Relaxed point defects in K2PbO2 (P-1)

Each is one defect in a periodic cell, named by the atoms that it adds and removes. Nearby atoms may have rearranged, and its site needn't be the most stable one. Unless it was free, the lattice is the bulk crystal's, which may come from another functional.

F in place of one O atom (FK24O23Pb12, charge +1), relaxed in r2SCAN:
60
Lattice="0.2894 -5.7534 -9.3194 0.2133 7.4398 -9.3254 10.9376 6.6023 -0.0162" pbc="T T T"
K 1.412 1.084 -16.993
F 5.213 5.301 -15.435
O 8.453 4.897 -15.199
Pb 6.993 6.07 -14.161
K 4.871 2.923 -13.976
K 3.111 6.094 -13.873
K 10.555 6.108 -13.924
Pb 1.136 3.134 -13.768
Pb 8.437 3.121 -13.781
O 6.815 4.41 -12.82
O 10.493 10.95 -12.787
O 2.799 3.783 -12.605
O 10.048 3.789 -12.619
K 2.981 1.433 -10.98
K 6.606 8.055 -10.958
K 1.206 -1.996 -10.914
K 4.81 4.616 -10.879
K 8.461 11.211 -10.933
K 4.766 -1.877 -10.621
Pb 6.614 1.339 -10.578
K 1.079 4.717 -10.592
K 8.381 4.703 -10.574
Pb 2.928 7.954 -10.569
Pb 10.192 7.954 -10.589
O 1.439 -4.313 -9.494
O 5.066 2.285 -9.504
O 8.674 8.898 -9.463
O 0.949 2.165 -9.407
O 8.281 2.164 -9.383
O 4.59 8.795 -9.352
O 10.462 6.108 -9.295
O 2.753 -0.608 -9.151
O 6.829 -0.486 -9.243
O 6.37 6.004 -9.178
O 3.162 6.123 -9.246
O 9.98 12.592 -9.17
Pb 1.193 0.335 -8.078
Pb 8.528 0.336 -8.064
K 3.036 3.572 -8.057
K 10.354 3.57 -8.054
Pb 4.842 6.938 -8.059
K 6.716 10.155 -8.134
K 2.918 -2.94 -7.782
K 10.249 10.282 -7.756
K 4.791 0.326 -7.719
K 6.609 3.685 -7.745
K 8.44 6.824 -7.682
O 1.361 4.498 -6.074
O 8.674 4.532 -6.079
O 0.985 -2.598 -5.874
O 4.592 3.93 -5.89
Pb 3.007 5.143 -4.898
Pb 10.308 5.206 -4.907
K 8.323 2.236 -4.753
K 0.987 2.177 -4.735
K 6.548 5.216 -4.6
Pb 4.547 2.236 -4.447
O 2.95 3.443 -3.459
O 6.188 2.891 -3.269
K 10.027 7.188 -1.659

F in place of one O atom (FK24O23Pb12, charge -1), loosely relaxed in r2SCAN:
60
Lattice="0.2894 -5.7534 -9.3194 0.2133 7.4398 -9.3254 10.9376 6.6023 -0.0162" pbc="T T T"
K 1.381 1.088 -17.001
O 8.662 5.362 -15.519
O 5.258 5.348 -15.382
Pb 6.935 6.227 -14.318
K 4.971 3.088 -14.012
Pb 8.412 3.607 -13.98
K 10.568 6.288 -13.966
K 3.171 6.106 -13.916
Pb 1.16 3.126 -13.778
O 10.485 10.912 -12.804
O 10.09 3.963 -12.685
O 2.789 3.791 -12.593
F 6.582 3.224 -11.994
K 3.032 1.401 -10.988
K 6.612 8.024 -10.995
K 1.186 -1.995 -10.919
K 8.43 11.201 -10.893
K 4.742 4.549 -10.815
K 8.326 4.656 -10.66
K 4.794 -1.889 -10.571
K 1.065 4.692 -10.608
Pb 2.87 7.926 -10.578
Pb 10.214 7.91 -10.601
Pb 6.554 1.228 -10.53
O 1.412 -4.304 -9.491
O 8.686 8.852 -9.502
O 0.981 2.126 -9.425
O 8.231 2.141 -9.421
O 5.021 2.213 -9.411
O 4.564 8.745 -9.405
O 10.461 6.082 -9.271
O 10.05 12.575 -9.269
O 2.739 -0.649 -9.176
O 6.348 5.973 -9.18
O 3.124 6.106 -9.228
O 6.905 -0.619 -9.068
Pb 1.216 0.306 -8.081
K 10.324 3.528 -8.066
Pb 4.826 6.926 -8.071
Pb 8.606 0.269 -8.028
K 3.05 3.526 -8.033
K 6.681 10.136 -8.009
K 10.281 10.276 -7.814
K 2.991 -2.937 -7.738
K 6.613 3.615 -7.748
K 8.435 6.818 -7.681
K 4.823 0.202 -7.633
O 1.388 4.521 -6.094
O 8.667 4.526 -6.071
O 0.971 -2.613 -5.892
O 4.604 3.927 -5.866
Pb 3.018 5.167 -4.897
Pb 10.306 5.19 -4.898
K 8.282 2.201 -4.752
K 0.917 2.237 -4.749
K 6.548 5.249 -4.571
Pb 4.527 2.236 -4.409
O 2.926 3.495 -3.436
O 6.167 2.917 -3.242
K 9.933 7.232 -1.707

F in place of one O atom (FK24O23Pb12, atomic moments summing to 0.5 μB), loosely relaxed in r2SCAN:
60
Lattice="0.2894 -5.7534 -9.3194 0.2133 7.4398 -9.3254 10.9376 6.6023 -0.0162" pbc="T T T"
K 1.395 1.088 -16.997
F 4.979 5.118 -15.631
O 8.551 4.968 -15.201
K 4.882 3.034 -14.053
Pb 7.163 6.266 -14.08
K 3.177 6.06 -13.971
K 10.593 6.111 -13.85
Pb 8.414 3.2 -13.834
Pb 1.118 3.136 -13.733
O 6.817 4.449 -12.862
O 10.489 10.998 -12.77
O 10.054 3.741 -12.619
O 2.786 3.8 -12.591
K 2.982 1.448 -10.974
K 6.625 8.068 -10.961
K 1.173 -2.013 -10.931
K 4.825 4.61 -10.911
K 8.441 11.214 -10.899
K 8.367 4.763 -10.654
K 4.747 -1.886 -10.597
Pb 6.597 1.344 -10.569
K 1.071 4.722 -10.571
Pb 2.9 7.913 -10.625
Pb 10.221 8.003 -10.579
O 1.389 -4.363 -9.568
O 5.051 2.274 -9.475
O 8.258 2.175 -9.375
O 4.548 8.77 -9.408
O 8.681 8.914 -9.444
O 6.821 -0.487 -9.253
O 0.987 2.188 -9.339
O 3.139 6.104 -9.271
O 10.454 6.122 -9.31
O 2.728 -0.612 -9.196
O 6.352 6 -9.175
O 9.961 12.598 -9.146
Pb 1.195 0.326 -8.083
K 10.307 3.57 -8.082
Pb 4.81 6.945 -8.088
Pb 8.5 0.338 -8.039
K 3.059 3.567 -8.049
K 6.665 10.191 -8.024
K 2.826 -2.974 -7.859
K 4.784 0.224 -7.682
K 6.601 3.685 -7.74
K 8.431 6.835 -7.701
K 10.25 10.3 -7.73
O 1.386 4.516 -6.082
O 8.667 4.545 -6.085
O 0.95 -2.64 -5.893
O 4.602 3.948 -5.874
Pb 3.015 5.168 -4.892
Pb 10.318 5.217 -4.931
K 0.978 2.182 -4.752
K 8.31 2.239 -4.706
K 6.557 5.25 -4.595
Pb 4.546 2.257 -4.421
O 2.925 3.468 -3.454
O 6.169 2.949 -3.243
K 9.961 7.164 -1.689
